Relaxed structures from a DFT study of these cases:
- an O vacancy near the interface of amorphous HfO2 on amorphous InGa3Zn2O8
- an O vacancy with added F near the interface of amorphous HfO2 on amorphous InGa3Zn2O8

They can include metastable forms and reference structures, such as a clean host or a free molecule. Learned potentials proposed many of the starting structures, and made any amorphous part.

A periodic cell (FGa30Hf40In10O159Zn20, charge +1), relaxed in r2SCAN:
260
Lattice="11 0 0 0 11 0 0 0 25.96" pbc="T T T"
O 6.291 8.396 0.005
Ga 0.868 4.853 0.192
O 0.638 1.338 0.377
Ga 1.815 9.361 0.543
O 4.521 5.739 0.721
O 4.279 10.983 0.662
O 0.517 8.076 0.833
O 10.278 5.836 0.946
O 3.446 8.451 0.909
Zn 4.776 1.881 0.984
In 9.75 2.431 1.087
O 7.704 9.961 1.318
Zn 7.291 0.848 1.707
O 1.834 5.515 1.678
O 7.184 5.853 1.703
Zn 7.085 7.963 1.777
In 9.795 9.802 1.817
O 1.051 10.371 1.931
Ga 1.411 1.292 2.128
O 6.233 2.603 2.126
Zn 5.724 4.559 2.068
Ga 4.505 9.761 2.089
O 3.167 2.019 2.181
Ga 0.506 6.774 2.271
O 9.031 7.772 2.33
O 0.606 3.034 2.384
O 9.352 0.85 2.461
O 8.906 3.712 2.542
Ga 8.897 5.596 2.522
In 3.469 6.761 2.451
Zn 2.627 3.836 2.685
O 5.241 8.061 2.848
O 5.77 0.041 2.976
O 1.705 7.849 3.169
O 4.25 4.881 3.354
O 3.348 10.14 3.48
Zn 7.57 2.844 3.605
O 10.588 5.791 3.56
Zn 4.046 0.987 3.699
Ga 1.5 9.66 3.718
Ga 0.173 4.064 3.892
O 10.319 9.623 3.979
O 1.175 0.741 4.066
O 8.17 6.024 4.289
Ga 6.752 10.617 4.449
In 10.087 0.776 4.492
In 9.077 7.92 4.479
O 1.908 4.274 4.565
Ga 5.479 7.839 4.696
O 7.116 8.854 4.683
O 3.486 6.885 4.843
O 8.022 0.942 4.918
O 10.243 2.932 5.011
O 6.606 3.52 5.074
Ga 3.493 5.036 5.133
O 3.669 1.914 5.282
Ga 7.217 5.146 5.547
O 1.636 9.349 5.594
O 5.888 6.39 5.713
O 5.873 0.203 5.961
In 1.898 1.168 6.032
Zn 5.074 2.845 6.122
Ga 2.78 8.04 6.064
O 4.593 8.651 6.33
O 9.756 7.865 6.442
O 10.806 0.3 6.574
Ga 7.453 1.084 6.74
Zn 0.011 9.3 6.67
Ga 10.437 3.35 6.783
O 4.11 4.495 6.803
Ga 4.757 10.335 7.093
O 10.512 5.122 7.173
O 1.056 2.624 7.306
O 7.909 5.134 7.286
Zn 5.668 7.189 7.415
O 3.06 10.976 7.436
O 6.299 2.285 7.55
O 9.071 2.276 7.541
Ga 9.082 6.58 7.582
O 2.083 7.431 7.665
O 8.291 10.723 7.77
Zn 0.943 5.905 8.019
Ga 9.888 0.615 8.209
O 7.412 7.601 8.193
O 0.425 9.732 8.645
O 5.76 10.304 8.619
In 7.687 3.532 8.7
Ga 4.278 4.605 8.695
Ga 7.447 9.358 8.826
O 4.567 6.588 8.904
Ga 2.206 10.288 8.927
Zn 1.865 2.583 8.964
Zn 5.372 1.447 9.1
O 3.821 2.851 9.138
O 10.221 6.832 9.147
O 2.342 5.434 9.44
Ga 2.852 7.344 9.414
O 6.025 4.542 9.645
O 3.426 9.11 9.681
O 1.881 0.744 9.942
Ga 10.709 8.609 9.948
O 9.828 0.997 10.043
O 7.058 1.962 10.047
O 8.954 9.244 10.067
O 8.999 4.042 10.291
In 6.295 6.556 10.269
O 6.453 8.76 10.499
Ga 9.532 5.778 10.564
O 1.298 7.713 10.631
O 4.77 0.64 10.738
Ga 4.896 9.824 10.704
O 1.475 3.1 10.797
Ga 8.204 0.919 11.007
Zn 0.431 0.487 11.149
Ga 1.617 4.88 11.08
O 8.167 6.775 11.139
In 3.264 1.932 11.272
Zn 6.35 3.199 11.512
O 10.885 5.183 11.666
Ga 8.019 8.724 11.654
O 0.015 9.619 11.826
O 4.459 3.489 11.99
O 5.091 6.576 11.962
In 9.857 3.129 12.083
O 7.943 10.603 12.255
Ga 1.056 8.162 12.448
O 7.897 2.136 12.488
O 2.355 5.813 12.513
O 4.758 9.441 12.486
Ga 4.133 5.169 12.575
O 2.591 0.729 12.845
O 10.728 1.341 12.777
F 6.6 4.377 13.2
Zn 5.794 7.971 13.217
O 10.73 7.271 13.354
O 7.713 8.146 13.359
Zn 10.083 10.443 13.362
O 1.222 3.542 13.486
Zn 3.486 10.159 13.625
O 9.637 4.205 13.835
Hf 0.325 5.357 13.826
O 2.265 8.446 13.824
Hf 7.323 0.844 14.134
Hf 1.448 1.733 14.136
O 4.299 5.295 14.448
Zn 8.97 7.335 14.552
O 5.651 2.076 14.716
O 8.793 10.67 14.814
Hf 3.273 7.053 14.875
O 0.441 10.741 14.928
O 5.036 7.972 15.012
Hf 5.726 4.065 15.082
O 8.401 2.159 15.338
O 1.694 5.77 15.302
O 6.025 10.644 15.281
O 2.951 2.33 15.487
O 3.18 10.546 15.511
O 10.084 5.917 15.566
O 7.314 5.121 15.675
O 0.358 2.083 15.84
Hf 9.083 4.091 15.839
Hf 9.863 0.819 16.129
Hf 4.525 0.964 16.127
O 7.989 7.901 16.172
Hf 1.423 9.565 16.298
Hf 6.228 8.912 16.468
O 2.715 7.832 16.635
O 10.981 8.06 16.701
O 5.377 4.006 17.038
O 10.932 4.1 17.017
Hf 0.644 6.147 17.033
Hf 1.804 2.967 17.142
O 10.352 10.368 17.472
O 5.912 1.248 17.597
O 5.502 7.241 17.579
O 8.44 4.271 17.754
Hf 6.861 5.667 17.825
Hf 9.172 8.506 17.752
O 9.461 1.781 17.901
O 3.473 1.91 17.911
O 4.99 9.76 17.944
O 7.598 9.816 17.863
O 2.154 10.201 17.947
O 2.155 4.845 17.962
Hf 3.71 8.135 18.486
O 1.01 1.847 18.608
O 8.264 6.881 18.685
Hf 5.276 2.877 18.802
Hf 10.07 3.633 18.914
O 10.756 5.783 18.885
O 1.683 7.576 19.014
Hf 6.429 0 19.227
Hf 10.09 0.405 19.273
Hf 2.685 0.568 19.384
O 6.091 4.79 19.43
O 10.151 8.494 19.552
O 3.847 6.465 19.653
O 6.925 2.119 19.781
Hf 1.788 5.658 19.901
O 4.644 0.973 20.004
O 3.286 9.468 20.11
O 8.374 10.835 20.141
O 0.796 10.827 20.224
O 0.724 3.942 20.329
O 8.883 4.533 20.274
O 4.192 3.468 20.435
O 9.871 2.083 20.454
Hf 9.481 6.513 20.46
Hf 0.983 8.803 20.547
O 6.152 9.778 20.92
O 2.372 1.659 21.165
Hf 4.746 5.346 21.186
Hf 7.616 3.277 21.286
O 0.418 6.812 21.26
O 8.069 7.703 21.313
Hf 0.555 2.324 21.543
O 2.663 5.611 21.728
Hf 8.113 9.646 21.816
Hf 4.394 9.075 21.883
O 10.279 9.488 21.943
Hf 4.225 2.047 22.026
O 6.649 4.919 21.982
O 5.304 7.202 22.006
O 2.304 8.449 22.156
O 6.241 2.156 22.5
O 9.152 5.74 22.472
O 4.239 10.993 22.527
O 8.718 2.831 22.927
O 4.253 4.001 22.905
Hf 7.247 6.693 22.947
O 0.486 3.504 23.133
Hf 1.641 6.768 23.08
O 0.431 0.955 23.232
O 7.191 8.725 23.483
O 8.675 10.775 23.495
Hf 10.673 10.167 23.753
Hf 9.662 4.395 23.874
O 3.18 1.738 24.03
O 0.337 8.213 23.965
O 4.286 8.941 24.02
Hf 7.117 2.208 24.407
O 3.111 6.368 24.399
O 0.32 5.8 24.514
O 5.803 5.976 24.458
Hf 3.926 10.878 24.563
O 6.074 0.323 24.694
Hf 1.275 2.192 24.669
O 8.478 6.596 24.733
Hf 4.149 4.489 24.803
O 1.92 10.303 24.945
O 8.033 3.942 25.051
Hf 7.5 9.966 25.151
O 5.432 3.007 25.402
Hf 10.198 7.364 25.394
Hf 4.641 7.464 25.353
O 10.676 3.502 25.523
O 2.335 3.833 25.482
O 9.606 9.422 25.504
Zn 7.206 5.496 25.803
O 8.221 1.284 25.879

A periodic cell (FGa30Hf40In10O159Zn20, charge +1), relaxed in r2SCAN:
260
Lattice="11 0 0 0 11 0 0 0 25.96" pbc="T T T"
O 6.282 8.39 0.011
Ga 0.854 4.855 0.191
O 0.622 1.336 0.366
Ga 1.806 9.355 0.542
O 4.51 5.741 0.728
O 4.266 10.983 0.66
O 0.53 8.05 0.819
O 3.44 8.451 0.914
Zn 4.758 1.885 0.973
O 10.262 5.834 0.952
In 9.736 2.427 1.085
O 7.684 9.961 1.329
Zn 7.272 0.851 1.713
O 1.822 5.502 1.685
O 7.172 5.855 1.705
Zn 7.071 7.962 1.788
In 9.777 9.81 1.827
O 1.032 10.361 1.929
Ga 1.398 1.283 2.118
O 6.209 2.606 2.132
Zn 5.702 4.565 2.069
Ga 4.487 9.757 2.089
O 3.151 2.018 2.172
Ga 0.501 6.771 2.272
O 9.028 7.778 2.328
O 0.59 3.022 2.383
O 9.336 0.854 2.472
O 8.895 3.714 2.541
Ga 8.891 5.598 2.514
In 3.461 6.751 2.462
Zn 2.622 3.83 2.699
O 5.221 8.057 2.867
O 5.761 0.036 2.98
O 1.702 7.843 3.171
O 4.239 4.876 3.376
O 3.335 10.148 3.48
Zn 7.551 2.857 3.6
O 10.582 5.789 3.563
Zn 4.054 0.996 3.682
Ga 1.493 9.651 3.727
Ga 0.162 4.059 3.885
O 10.314 9.62 3.987
O 1.167 0.73 4.061
O 8.162 6.035 4.277
In 10.082 0.778 4.503
In 9.072 7.923 4.485
Ga 6.742 10.605 4.451
O 1.895 4.258 4.574
Ga 5.458 7.835 4.715
O 7.104 8.843 4.69
O 8.018 0.919 4.937
O 3.467 6.864 4.877
O 10.235 2.94 5.018
O 6.614 3.525 5.087
Ga 3.474 5.014 5.171
O 3.688 1.925 5.265
Ga 7.216 5.16 5.534
O 1.634 9.325 5.608
O 5.879 6.385 5.728
O 5.867 0.175 5.974
In 1.923 1.151 6.005
Zn 5.076 2.853 6.139
Ga 2.762 8.007 6.107
O 4.583 8.629 6.365
O 9.739 7.87 6.459
O 10.812 0.288 6.572
Zn 0.013 9.292 6.69
Ga 7.444 1.036 6.751
Ga 10.489 3.344 6.786
O 4.093 4.472 6.857
Ga 4.754 10.315 7.12
O 1.113 2.614 7.271
O 10.509 5.099 7.266
O 7.909 5.176 7.275
Zn 5.653 7.159 7.437
O 3.059 10.979 7.432
O 6.319 2.279 7.542
O 9.121 2.275 7.554
Ga 9.111 6.588 7.62
O 2.07 7.399 7.706
O 8.309 10.701 7.789
Ga 9.908 0.597 8.213
Zn 0.935 5.861 8.16
O 7.395 7.593 8.265
In 7.732 3.553 8.61
O 5.785 10.348 8.632
O 0.435 9.773 8.678
Ga 4.209 4.576 8.784
O 4.568 6.542 8.937
Ga 7.462 9.366 8.882
Ga 2.234 10.258 8.924
Zn 1.82 2.463 8.975
Zn 5.494 1.419 9.139
O 3.8 2.775 9.185
O 10.23 6.876 9.189
Ga 2.86 7.319 9.446
O 2.338 5.369 9.503
O 3.509 9.098 9.588
O 6.061 4.51 9.685
O 2.038 0.694 10.025
O 9.887 0.94 10.049
O 7.211 1.96 9.977
Ga 10.758 8.661 10.036
O 8.974 9.261 10.143
In 6.349 6.571 10.24
O 8.857 4.152 10.427
O 6.456 8.786 10.532
O 0.899 2.996 10.597
Ga 9.593 5.853 10.648
O 1.385 7.793 10.628
Ga 4.886 9.82 10.717
O 4.961 0.652 10.841
Ga 8.278 0.906 11.02
Zn 0.496 0.485 11.134
In 3.42 1.913 11.24
Ga 1.692 4.556 11.15
O 8.183 6.805 11.219
Zn 7.028 3.471 11.333
O 3.442 4.007 11.599
O 0.057 5.341 11.636
Ga 8.006 8.75 11.715
O 5.147 6.639 11.925
O 0.141 9.615 11.867
In 10.12 3.126 11.984
O 7.801 10.642 12.252
O 4.51 9.338 12.438
O 8.118 2.178 12.458
Ga 1.206 8.076 12.513
Ga 4.071 5.377 12.578
O 10.859 1.307 12.795
F 5.974 4.117 12.833
O 2.764 0.917 12.926
O 2.351 6.375 12.893
O 1.298 3.693 13.229
Zn 5.731 8.036 13.228
O 10.682 7.361 13.355
O 7.645 8.2 13.418
Zn 10.32 10.414 13.441
O 9.72 4.23 13.745
Zn 3.472 10.223 13.689
Hf 0.324 5.492 13.823
Hf 7.38 0.812 14.089
Hf 1.475 1.919 14.077
O 2.082 8.663 14.134
O 4.299 5.314 14.425
O 5.675 2.08 14.644
Zn 8.906 7.333 14.578
Hf 3.186 7.032 14.848
O 8.913 10.688 14.751
Hf 5.727 4.06 15.041
O 4.935 8.015 15.001
O 0.558 10.924 15.026
O 8.412 2.144 15.303
O 6.093 10.664 15.268
O 7.368 5.041 15.416
O 1.67 5.673 15.377
O 2.926 2.431 15.477
O 10.085 5.948 15.551
O 3.291 10.597 15.576
O 0.236 2.359 15.664
Hf 9.174 4.059 15.766
Hf 9.916 0.892 16.091
Hf 4.563 1.051 16.098
O 7.911 7.84 16.217
Hf 1.482 9.547 16.208
Hf 6.172 8.916 16.467
O 2.633 7.747 16.668
O 10.948 8.126 16.674
O 5.393 3.988 16.97
Hf 1.785 3.056 17.128
O 10.942 4.18 17.082
Hf 0.66 6.235 17.072
O 5.439 7.233 17.541
O 10.242 10.419 17.465
O 5.91 1.253 17.593
O 8.419 4.346 17.639
Hf 9.139 8.542 17.747
Hf 6.857 5.719 17.79
O 9.463 1.865 17.863
O 3.475 1.962 17.883
O 7.548 9.815 17.853
O 2.172 10.139 17.92
O 2.169 4.88 18.013
O 4.983 9.74 17.992
O 1.008 1.809 18.489
Hf 3.656 8.152 18.479
O 8.214 6.916 18.707
Hf 5.264 2.901 18.783
Hf 10.01 3.692 18.894
O 10.719 5.829 18.899
O 1.626 7.581 19.021
Hf 10.051 0.453 19.237
Hf 6.395 10.995 19.223
Hf 2.657 0.571 19.32
O 6.035 4.853 19.358
O 10.113 8.511 19.546
O 3.808 6.521 19.689
O 6.902 2.152 19.775
Hf 1.749 5.677 19.924
O 4.615 0.983 19.98
O 3.235 9.486 20.119
O 8.35 10.851 20.128
O 8.797 4.571 20.223
O 0.755 10.855 20.177
O 0.685 3.941 20.293
O 9.834 2.124 20.438
O 4.199 3.484 20.426
Hf 9.444 6.537 20.453
Hf 0.945 8.832 20.547
O 6.132 9.795 20.938
O 2.342 1.683 21.115
Hf 4.72 5.366 21.173
Hf 7.607 3.277 21.294
O 0.384 6.832 21.276
O 8.048 7.725 21.325
Hf 0.525 2.335 21.53
O 2.632 5.608 21.741
Hf 8.092 9.667 21.818
Hf 4.359 9.082 21.875
O 10.267 9.511 21.939
Hf 4.197 2.049 22
O 6.62 4.927 21.951
O 5.287 7.213 22.017
O 2.272 8.462 22.163
O 9.118 5.718 22.446
O 4.205 -0.001 22.518
O 6.218 2.161 22.495
O 8.697 2.832 22.937
O 4.23 4.001 22.895
Hf 7.225 6.696 22.94
O 0.456 3.512 23.122
Hf 1.615 6.781 23.083
O 0.418 0.959 23.218
O 7.198 8.723 23.499
O 8.66 10.787 23.504
Hf 10.657 10.177 23.757
Hf 9.631 4.413 23.885
O 3.153 1.741 24.017
O 0.3 8.217 23.964
O 4.274 8.948 24.018
Hf 7.097 2.203 24.404
O 3.093 6.377 24.402
O 0.3 5.806 24.517
O 5.786 5.975 24.456
Hf 3.906 10.885 24.556
O 6.055 0.321 24.687
Hf 1.252 2.203 24.656
O 8.478 6.555 24.718
Hf 4.13 4.491 24.788
O 1.904 10.296 24.942
O 8.007 3.932 25.061
Hf 7.483 9.97 25.16
O 5.409 3.006 25.395
Hf 10.176 7.369 25.402
Hf 4.625 7.468 25.352
O 10.657 3.506 25.523
O 2.316 3.839 25.471
O 9.59 9.424 25.518
Zn 7.182 5.492 25.804
O 8.197 1.279 25.886

A periodic cell (FGa30Hf40In10O159Zn20, charge +1), relaxed in r2SCAN:
260
Lattice="11 0 0 0 11 0 0 0 25.96" pbc="T T T"
O 6.308 8.388 0.01
Ga 0.845 4.861 0.21
O 0.613 1.339 0.36
Ga 1.814 9.353 0.548
O 4.508 5.756 0.719
O 4.29 10.991 0.662
O 0.594 7.998 0.778
O 3.459 8.466 0.921
Zn 4.761 1.896 0.993
O 10.253 5.835 0.956
In 9.717 2.443 1.092
O 7.671 9.978 1.339
Zn 7.263 0.865 1.742
O 1.827 5.513 1.688
O 7.177 5.876 1.721
Zn 7.083 7.982 1.808
In 9.759 9.844 1.851
O 0.998 10.356 1.911
Ga 1.381 1.296 2.118
O 6.216 2.603 2.149
Zn 5.746 4.563 2.136
Ga 4.505 9.772 2.104
O 3.138 2.027 2.162
Ga 0.497 6.776 2.276
O 9.056 7.803 2.326
O 0.575 3.04 2.37
O 9.318 0.877 2.49
O 8.871 3.719 2.544
Ga 8.886 5.597 2.546
In 3.462 6.775 2.467
Zn 2.624 3.844 2.682
O 5.24 8.075 2.868
O 5.763 0.045 3.019
O 1.683 7.859 3.179
O 4.241 4.899 3.355
O 3.31 10.171 3.448
O 10.579 5.792 3.563
Zn 4.05 1.008 3.679
Zn 7.581 2.831 3.652
Ga 1.471 9.672 3.716
Ga 0.169 4.065 3.893
O 1.149 0.751 4.038
O 10.309 9.649 4.002
O 8.163 6.053 4.3
In 10.077 0.796 4.538
O 1.906 4.291 4.54
In 9.092 7.932 4.5
Ga 6.756 10.643 4.499
Ga 5.503 7.847 4.716
O 7.136 8.876 4.68
O 3.501 6.903 4.85
O 8.018 0.985 4.963
O 10.223 2.955 5.015
O 6.567 3.59 5.039
Ga 3.483 5.046 5.14
O 3.686 1.922 5.262
Ga 7.245 5.163 5.595
O 1.645 9.393 5.596
O 5.922 6.42 5.759
O 5.909 0.208 6.027
In 1.924 1.127 5.992
Zn 5.084 2.855 6.13
Ga 2.801 8.081 6.06
O 4.613 8.684 6.328
O 9.785 7.878 6.461
O 10.826 0.319 6.612
Zn 0.023 9.328 6.713
Ga 7.478 1.096 6.822
Ga 10.482 3.363 6.789
O 4.08 4.493 6.8
O 1.133 2.641 7.214
O 10.585 5.14 7.159
Ga 4.793 10.341 7.154
O 7.999 5.117 7.303
Zn 5.705 7.242 7.445
O 3.09 10.997 7.434
O 6.321 2.341 7.537
O 9.139 2.314 7.595
Ga 9.151 6.57 7.601
O 2.101 7.488 7.661
O 8.363 10.702 7.777
Zn 1.026 5.899 7.997
Ga 9.905 0.662 8.278
O 7.461 7.6 8.257
Ga 4.286 4.62 8.688
O 0.475 9.76 8.692
O 5.81 10.293 8.671
In 7.718 3.538 8.807
Zn 1.949 2.435 8.856
O 4.601 6.663 8.917
Ga 7.526 9.375 8.882
Ga 2.262 10.275 8.917
Zn 5.516 1.498 9.181
O 3.856 2.812 9.156
O 10.284 6.831 9.168
O 2.427 5.42 9.344
Ga 2.909 7.379 9.395
O 6.032 4.614 9.469
O 3.519 9.146 9.635
O 7.346 1.712 9.773
O 2.051 0.709 10.007
Ga 10.81 8.592 9.997
O 9.967 1.004 10.133
O 9.038 9.193 10.121
In 6.375 6.547 10.22
O 1.136 3.054 10.502
O 9.007 4.079 10.494
Ga 9.674 5.804 10.624
O 1.437 7.75 10.62
O 6.526 8.772 10.554
Ga 4.96 9.853 10.684
O 4.949 0.686 10.844
Ga 1.825 4.696 10.96
Zn 0.567 0.323 11.137
Ga 8.26 1 11.098
In 3.403 1.963 11.231
O 8.227 6.699 11.234
O 3.444 4.052 11.583
O 0.199 5.338 11.57
Ga 8.077 8.666 11.687
In 10.443 3.033 11.755
O 0.135 9.531 11.87
O 5.23 6.623 11.96
O 8.066 10.585 12.286
O 4.647 9.398 12.447
Ga 1.208 8.025 12.513
O 7.916 2.079 12.612
Ga 4.219 5.302 12.591
O 10.838 1.216 12.757
F 5.846 4.012 12.8
O 2.718 0.889 12.886
Zn 7.849 4.01 12.852
O 2.377 6.34 12.909
Zn 5.785 8.04 13.236
Zn 9.998 10.405 13.215
O 1.263 3.556 13.252
O 10.698 7.267 13.333
O 7.714 8.164 13.414
O 9.695 4.161 13.494
Zn 3.462 10.206 13.612
Hf 0.398 5.396 13.749
Hf 7.343 0.747 14.147
Hf 1.424 1.786 14.117
O 2.087 8.633 14.119
O 4.296 5.245 14.456
Zn 8.983 7.3 14.582
O 5.573 1.983 14.746
O 7.465 4.642 14.828
Hf 3.192 6.98 14.828
O 8.898 10.604 14.805
O 4.967 7.918 15.009
Hf 5.673 3.946 15.091
O 0.575 10.992 15.135
O 6.056 10.579 15.317
O 8.341 2.03 15.361
O 1.686 5.609 15.363
O 2.838 2.311 15.539
O 0.01 2.452 15.547
O 10.121 5.799 15.451
O 3.268 10.501 15.524
Hf 9.267 3.914 15.728
Hf 9.891 0.829 16.097
Hf 4.539 0.892 16.185
O 7.921 7.726 16.242
Hf 1.498 9.519 16.173
Hf 6.178 8.842 16.471
O 10.914 8.082 16.635
O 2.618 7.692 16.663
O 5.556 4.103 17.041
Hf 0.666 6.205 17.034
O 10.973 4.154 17.128
Hf 1.783 3.049 17.154
O 8.388 4.449 17.451
O 10.182 10.397 17.519
O 5.932 1.264 17.622
O 5.436 7.242 17.631
Hf 9.14 8.521 17.765
O 9.453 1.9 17.865
O 3.495 1.984 17.923
O 4.925 9.793 17.896
O 7.513 9.75 17.868
O 2.179 10.118 17.898
O 2.193 4.881 18.015
Hf 6.825 5.748 17.982
O 1.006 1.746 18.44
Hf 3.619 8.169 18.483
Hf 5.267 2.893 18.819
O 8.192 6.96 18.794
Hf 9.979 3.72 18.893
O 10.701 5.85 18.875
O 1.617 7.598 19.028
Hf 10.052 0.485 19.246
Hf 6.402 10.991 19.23
Hf 2.658 0.551 19.333
O 6.012 4.854 19.493
O 10.115 8.497 19.564
O 3.783 6.534 19.723
O 6.902 2.165 19.803
Hf 1.745 5.695 19.918
O 4.623 0.973 19.987
O 8.708 4.602 20.135
O 3.239 9.503 20.116
O 8.351 10.855 20.123
O 0.656 3.943 20.245
O 0.754 10.856 20.175
O 9.822 2.158 20.451
O 4.191 3.474 20.454
Hf 9.453 6.543 20.47
Hf 0.927 8.838 20.566
O 6.134 9.784 20.936
O 2.331 1.694 21.102
Hf 4.686 5.361 21.236
Hf 7.597 3.303 21.33
O 0.385 6.832 21.281
O 8.075 7.732 21.364
Hf 0.519 2.358 21.542
O 2.595 5.58 21.751
Hf 8.098 9.675 21.834
Hf 4.356 9.081 21.888
O 10.274 9.53 21.945
Hf 4.186 2.052 22.025
O 6.601 4.926 22.014
O 5.288 7.215 22.033
O 2.278 8.455 22.16
O 9.111 5.662 22.403
O 4.196 0 22.52
O 6.207 2.172 22.501
O 4.214 4.009 22.926
O 8.681 2.843 22.966
Hf 7.227 6.697 22.953
O 0.449 3.532 23.122
Hf 1.611 6.777 23.099
O 0.418 0.971 23.215
O 7.212 8.729 23.515
O 8.673 10.79 23.514
Hf 10.665 10.185 23.773
Hf 9.61 4.437 23.92
O 3.144 1.741 24.018
O 0.283 8.217 23.955
O 4.282 8.957 24.023
Hf 7.087 2.207 24.422
O 3.105 6.392 24.395
O 0.298 5.81 24.525
O 5.8 5.986 24.471
Hf 3.906 10.89 24.567
O 6.053 0.324 24.672
Hf 1.244 2.217 24.662
O 8.513 6.492 24.688
Hf 4.128 4.507 24.829
O 1.904 10.293 24.943
O 8.006 3.919 25.111
Hf 7.486 9.991 25.176
O 5.4 3.007 25.404
Hf 10.178 7.38 25.418
Hf 4.641 7.479 25.366
O 10.655 3.508 25.525
O 2.311 3.847 25.481
O 9.598 9.425 25.537
Zn 7.181 5.495 25.826
O 8.188 1.263 25.887
